Relaxed structures from a DFT study of Zr(NMe2)4 adsorbed on Ru(0001), with a quarter layer of O in hcp hollows (2×2)

They can include metastable forms and reference structures, such as a clean host or a free molecule. Learned potentials proposed many of the starting structures, and made any amorphous part.

A slab (C8H24N4O4Ru64Zr), relaxed in r2SCAN+rVV10 with the first 32 atoms held:
105
Lattice="10.788 0 0 -5.394 9.3427 0 0 0 31" pbc="T T F"
Ru 0 1.557 5
Ru 2.697 1.557 5
Ru 5.394 1.557 5
Ru 8.091 1.557 5
Ru -1.349 3.893 5
Ru 1.349 3.893 5
Ru 4.045 3.893 5
Ru 6.743 3.893 5
Ru -2.697 6.229 5
Ru 0 6.229 5
Ru 2.697 6.229 5
Ru 5.394 6.229 5
Ru -4.045 8.564 5
Ru -1.349 8.564 5
Ru 1.349 8.564 5
Ru 4.045 8.564 5
Ru 1.349 0.779 7.126
Ru 4.045 0.779 7.126
Ru 6.743 0.779 7.126
Ru 9.44 0.779 7.126
Ru 0 3.114 7.126
Ru 2.697 3.114 7.126
Ru 5.394 3.114 7.126
Ru 8.091 3.114 7.126
Ru -1.349 5.45 7.126
Ru 1.349 5.45 7.126
Ru 4.045 5.45 7.126
Ru 6.743 5.45 7.126
Ru -2.697 7.786 7.126
Ru 0 7.786 7.126
Ru 2.697 7.786 7.126
Ru 5.394 7.786 7.126
Ru 0.006 1.556 9.213
Ru 5.401 1.555 9.207
Ru -2.691 6.214 9.194
Ru 2.702 6.23 9.22
Ru 2.697 1.532 9.266
Ru 8.095 1.528 9.272
Ru -1.324 3.896 9.26
Ru 1.326 3.907 9.265
Ru 4.071 3.903 9.265
Ru 6.725 3.898 9.252
Ru 0.003 6.224 9.27
Ru 5.396 6.222 9.267
Ru -4.045 8.58 9.261
Ru -1.342 8.578 9.253
Ru 1.355 8.565 9.293
Ru 4.046 8.563 9.291
Ru 3.974 0.754 11.331
Ru 2.696 3.116 11.269
Ru 8.093 3.117 11.263
Ru -0.004 3.219 11.349
Ru 5.4 3.219 11.336
Ru -1.293 5.402 11.341
Ru 1.271 5.401 11.342
Ru 4.125 5.393 11.341
Ru 6.696 5.405 11.327
Ru -2.695 7.84 11.26
Ru 1.436 0.745 11.358
Ru 6.838 0.739 11.357
Ru 9.369 0.747 11.354
Ru -0.053 7.778 11.428
Ru 5.44 7.755 11.422
Ru 2.697 7.878 11.362
O 0.023 1.594 12.484
O 5.407 1.597 12.462
O 2.699 6.226 12.467
O -2.695 6.27 12.607
N 5.677 7.58 13.639
N -0.426 7.678 13.632
H -0.512 5.549 13.779
H 5.939 5.463 13.782
H 3.705 1.844 13.877
H 4.273 6.016 14.024
H 1.103 6.242 14.026
H 3.73 8.35 14.008
H 10.424 0.216 14.076
H 5.369 0.367 14.134
Zr -2.792 7.925 14.089
C 5.325 6.263 14.202
C 0.032 6.398 14.2
C 4.772 8.528 14.309
H 1.367 8.63 14.29
H 2.133 2.477 14.403
C 0.277 8.708 14.418
H 7.92 4.816 14.55
C 2.973 1.818 14.681
N 2.517 0.47 14.939
H 5.489 6.275 15.289
H -0.133 6.393 15.284
H 4.812 8.387 15.397
H 0.061 8.566 15.487
H 3.444 2.25 15.578
C -2.697 5.149 15.575
N -2.643 6.596 15.659
H -1.754 4.7 15.92
H 0.784 1.139 15.958
C 1.65 0.481 16.109
H 7.287 4.741 16.206
H -4.13 8.825 16.34
H 2.193 0.835 16.998
C -2.283 7 17.006
H -2.116 8.075 17.072
H -1.353 6.504 17.324
H -3.059 6.727 17.737

A slab (C8H24N4O4Ru64Zr), relaxed in r2SCAN+rVV10 with the first 32 atoms held:
105
Lattice="10.788 0 0 -5.394 9.3427 0 0 0 31" pbc="T T F"
Ru 0 1.557 5
Ru 2.697 1.557 5
Ru 5.394 1.557 5
Ru 8.091 1.557 5
Ru -1.349 3.893 5
Ru 1.349 3.893 5
Ru 4.045 3.893 5
Ru 6.743 3.893 5
Ru -2.697 6.229 5
Ru 0 6.229 5
Ru 2.697 6.229 5
Ru 5.394 6.229 5
Ru -4.045 8.564 5
Ru -1.349 8.564 5
Ru 1.349 8.564 5
Ru 4.045 8.564 5
Ru 1.349 0.779 7.126
Ru 4.045 0.779 7.126
Ru 6.743 0.779 7.126
Ru 9.44 0.779 7.126
Ru 0 3.114 7.126
Ru 2.697 3.114 7.126
Ru 5.394 3.114 7.126
Ru 8.091 3.114 7.126
Ru -1.349 5.45 7.126
Ru 1.349 5.45 7.126
Ru 4.045 5.45 7.126
Ru 6.743 5.45 7.126
Ru -2.697 7.786 7.126
Ru 0 7.786 7.126
Ru 2.697 7.786 7.126
Ru 5.394 7.786 7.126
Ru 0.008 1.555 9.216
Ru 5.401 1.552 9.204
Ru -2.688 6.222 9.214
Ru 2.705 6.222 9.206
Ru 8.099 1.528 9.272
Ru 2.698 1.552 9.282
Ru -1.318 3.904 9.273
Ru 1.344 3.894 9.28
Ru 4.068 3.898 9.284
Ru 6.72 3.907 9.271
Ru 0.001 6.202 9.267
Ru 5.399 6.2 9.261
Ru -4.016 8.577 9.267
Ru -1.37 8.573 9.261
Ru 1.376 8.574 9.265
Ru 4.02 8.577 9.257
Ru 1.428 0.732 11.349
Ru 3.972 0.723 11.334
Ru 6.829 0.715 11.346
Ru 9.364 0.731 11.346
Ru 8.089 3.115 11.293
Ru 5.407 3.193 11.348
Ru 1.28 5.423 11.346
Ru 4.124 5.412 11.347
Ru 0.002 7.785 11.261
Ru 5.399 7.789 11.28
Ru -2.682 7.873 11.346
Ru 2.686 7.864 11.347
Ru 2.71 3.134 11.415
Ru -0.006 3.196 11.355
Ru -1.251 5.407 11.354
Ru 6.669 5.412 11.363
O -0.005 1.536 12.498
O 5.406 1.519 12.468
O -2.67 6.232 12.496
O 2.724 6.229 12.537
H 5.828 7.921 13.137
H 7.971 2.814 13.306
N 2.765 3.255 13.643
H 4.086 7.576 13.649
H 3.742 1.383 13.931
H 1.47 4.922 13.941
H 0.658 3.344 13.957
H 7.773 4.487 13.965
C 5.119 7.536 13.985
H 1.983 1.328 14.109
C 7.671 3.436 14.227
C 1.572 3.88 14.242
C 2.877 1.937 14.294
Zr 4.716 4.31 14.282
H 6.74 1.013 14.486
N 5.508 6.266 14.452
N 6.36 3.083 14.656
H 5.277 8.341 14.717
H -3.262 6.708 14.924
H 8.448 3.167 14.958
C 6.338 1.74 15.204
H 1.656 3.842 15.335
H 2.963 2.07 15.385
C 6.605 6.356 15.408
H 5.325 1.427 15.454
H 2.95 6.194 15.596
H 6.808 5.383 15.861
H 6.947 1.687 16.118
N 3.977 4.457 16.21
H 6.354 7.05 16.222
C 3.211 5.648 16.509
H 2.267 5.41 17.021
H 4.866 2.82 17.174
H 3.774 6.339 17.157
C 4.246 3.688 17.4
H 3.318 3.326 17.872
H 4.776 4.288 18.157

A slab (C8H24N4O4Ru64Zr), relaxed in rev-vdW-DF2 with the first 32 atoms held:
105
Lattice="10.8452 0 0 -5.4226 9.3922 0 0 0 31.1643" pbc="T T F"
Ru 0 1.565 5.027
Ru 2.711 1.565 5.027
Ru 5.423 1.565 5.027
Ru 8.134 1.565 5.027
Ru -1.356 3.914 5.027
Ru 1.356 3.914 5.027
Ru 4.066 3.914 5.027
Ru 6.779 3.914 5.027
Ru -2.711 6.262 5.027
Ru 0 6.262 5.027
Ru 2.711 6.262 5.027
Ru 5.423 6.262 5.027
Ru -4.066 8.609 5.027
Ru -1.356 8.609 5.027
Ru 1.356 8.609 5.027
Ru 4.066 8.609 5.027
Ru 1.356 0.783 7.164
Ru 4.066 0.783 7.164
Ru 6.779 0.783 7.164
Ru 9.49 0.783 7.164
Ru 0 3.131 7.164
Ru 2.711 3.131 7.164
Ru 5.423 3.131 7.164
Ru 8.134 3.131 7.164
Ru -1.356 5.479 7.164
Ru 1.356 5.479 7.164
Ru 4.066 5.479 7.164
Ru 6.779 5.479 7.164
Ru -2.711 7.827 7.164
Ru 0 7.827 7.164
Ru 2.711 7.827 7.164
Ru 5.423 7.827 7.164
Ru -2.706 6.248 9.244
Ru 2.711 1.541 9.313
Ru 8.137 1.537 9.319
Ru 0.006 1.563 9.263
Ru 5.429 1.563 9.258
Ru -1.333 3.916 9.305
Ru 1.334 3.926 9.309
Ru 4.091 3.923 9.31
Ru 6.762 3.917 9.299
Ru 0.003 6.26 9.317
Ru 2.716 6.264 9.269
Ru 5.425 6.258 9.315
Ru -4.067 8.624 9.311
Ru -1.349 8.621 9.303
Ru 1.36 8.609 9.342
Ru 4.069 8.607 9.341
Ru 2.711 3.134 11.327
Ru 8.136 3.134 11.324
Ru -2.71 7.873 11.328
Ru 6.869 0.745 11.416
Ru 1.444 0.751 11.417
Ru 3.996 0.762 11.394
Ru 9.42 0.753 11.414
Ru -0.002 3.231 11.406
Ru 5.425 3.231 11.397
Ru -1.303 5.43 11.396
Ru 1.282 5.43 11.397
Ru 4.144 5.421 11.398
Ru 6.735 5.435 11.383
Ru 2.711 7.917 11.423
Ru -0.051 7.819 11.499
Ru 5.471 7.801 11.496
O 0.022 1.603 12.55
O 5.436 1.605 12.535
O 2.714 6.257 12.532
O -2.71 6.284 12.667
N 5.723 7.643 13.715
N -0.4 7.711 13.714
H 5.87 5.504 13.834
H -0.478 5.57 13.844
H 3.657 1.724 13.977
H 4.237 6.154 14.14
H 1.142 6.276 14.112
H 3.821 8.531 14.128
H 10.628 0.271 14.188
H 5.438 0.363 14.204
Zr -2.777 7.938 14.168
C 5.315 6.339 14.285
C 0.062 6.425 14.28
C 4.886 8.641 14.413
H 1.409 8.659 14.364
H 7.878 4.789 14.513
C 0.312 8.745 14.495
H 2.183 2.415 14.705
C 3.025 1.71 14.873
N 2.54 0.372 15.164
H 5.516 6.334 15.374
H -0.111 6.413 15.371
C -2.755 5.086 15.548
H 4.94 8.479 15.506
H 0.097 8.61 15.574
H 3.626 2.107 15.718
N -2.659 6.532 15.681
H -1.808 4.597 15.854
H 7.289 4.676 16.197
H 0.895 1.118 16.284
C 1.744 0.415 16.386
H -4.095 8.821 16.642
C -2.277 6.877 17.044
H -2.064 7.949 17.148
H 2.356 0.755 17.247
H -1.363 6.327 17.344
H -3.068 6.606 17.773

A slab (C8H24N4O4Ru64Zr), relaxed in vdW-DF2 with the first 32 atoms held:
105
Lattice="11.1785 0 0 -5.5893 9.6809 0 0 0 32.1222" pbc="T T F"
Ru 0 1.613 5.181
Ru 2.795 1.613 5.181
Ru 5.589 1.613 5.181
Ru 8.384 1.613 5.181
Ru -1.398 4.034 5.181
Ru 1.398 4.034 5.181
Ru 4.191 4.034 5.181
Ru 6.987 4.034 5.181
Ru -2.795 6.455 5.181
Ru 0 6.455 5.181
Ru 2.795 6.455 5.181
Ru 5.589 6.455 5.181
Ru -4.191 8.874 5.181
Ru -1.398 8.874 5.181
Ru 1.398 8.874 5.181
Ru 4.191 8.874 5.181
Ru 1.398 0.807 7.384
Ru 4.191 0.807 7.384
Ru 6.987 0.807 7.384
Ru 9.782 0.807 7.384
Ru 0 3.227 7.384
Ru 2.795 3.227 7.384
Ru 5.589 3.227 7.384
Ru 8.384 3.227 7.384
Ru -1.398 5.647 7.384
Ru 1.398 5.647 7.384
Ru 4.191 5.647 7.384
Ru 6.987 5.647 7.384
Ru -2.795 8.068 7.384
Ru 0 8.068 7.384
Ru 2.795 8.068 7.384
Ru 5.589 8.068 7.384
Ru 0.004 1.612 9.536
Ru 5.598 1.611 9.533
Ru -2.79 6.445 9.526
Ru 2.799 6.458 9.543
Ru 2.795 1.588 9.596
Ru 8.387 1.58 9.608
Ru -1.371 4.039 9.592
Ru 1.37 4.049 9.594
Ru 4.223 4.046 9.597
Ru 6.966 4.041 9.586
Ru 0.002 6.453 9.608
Ru 5.592 6.452 9.607
Ru -4.191 8.887 9.603
Ru -1.392 8.885 9.595
Ru 1.401 8.871 9.639
Ru 4.194 8.87 9.636
Ru 4.106 0.78 11.74
Ru 2.795 3.232 11.661
Ru 8.386 3.232 11.662
Ru -1.327 5.586 11.748
Ru 1.309 5.587 11.746
Ru 4.285 5.58 11.748
Ru 6.927 5.592 11.737
Ru -2.793 8.151 11.688
Ru 1.498 0.771 11.757
Ru 7.092 0.763 11.769
Ru 9.696 0.77 11.766
Ru -0.005 3.346 11.76
Ru 5.595 3.346 11.755
Ru 2.796 8.172 11.779
Ru -0.056 8.05 11.862
Ru 5.646 8.04 11.86
O 5.594 1.65 12.874
O 0.026 1.65 12.883
O 2.798 6.441 12.87
O -2.788 6.484 13.037
N -0.408 7.92 14.216
N 5.949 7.889 14.216
H 5.88 5.743 14.355
H -0.403 5.772 14.373
H 3.739 1.446 14.497
H 0 0.28 14.644
H 5.629 0.302 14.613
H 1.192 6.522 14.585
H 4.321 6.536 14.633
H 4.127 8.955 14.631
Zr -2.829 7.959 14.701
C 0.122 6.635 14.785
C 5.4 6.617 14.795
H 1.418 8.893 14.806
H 7.969 4.836 14.901
C 0.334 8.996 14.949
C 5.191 8.985 14.901
H 2.343 2.145 15.327
C 3.187 1.446 15.433
N 2.713 0.094 15.773
C 8.25 5.035 15.935
H -0.013 6.627 15.874
H 5.582 6.596 15.879
H 0.133 8.918 16.028
H 5.246 8.853 15.989
H -1.998 4.488 16.144
H 3.852 1.839 16.218
N -2.75 6.481 16.17
H 7.468 4.623 16.589
H 1.175 0.885 17.02
C 1.992 0.152 17.063
H -4.034 8.868 17.326
C -2.317 6.715 17.561
H -2.054 7.759 17.724
H -1.432 6.107 17.795
H 2.668 0.453 17.877
H -3.104 6.438 18.278
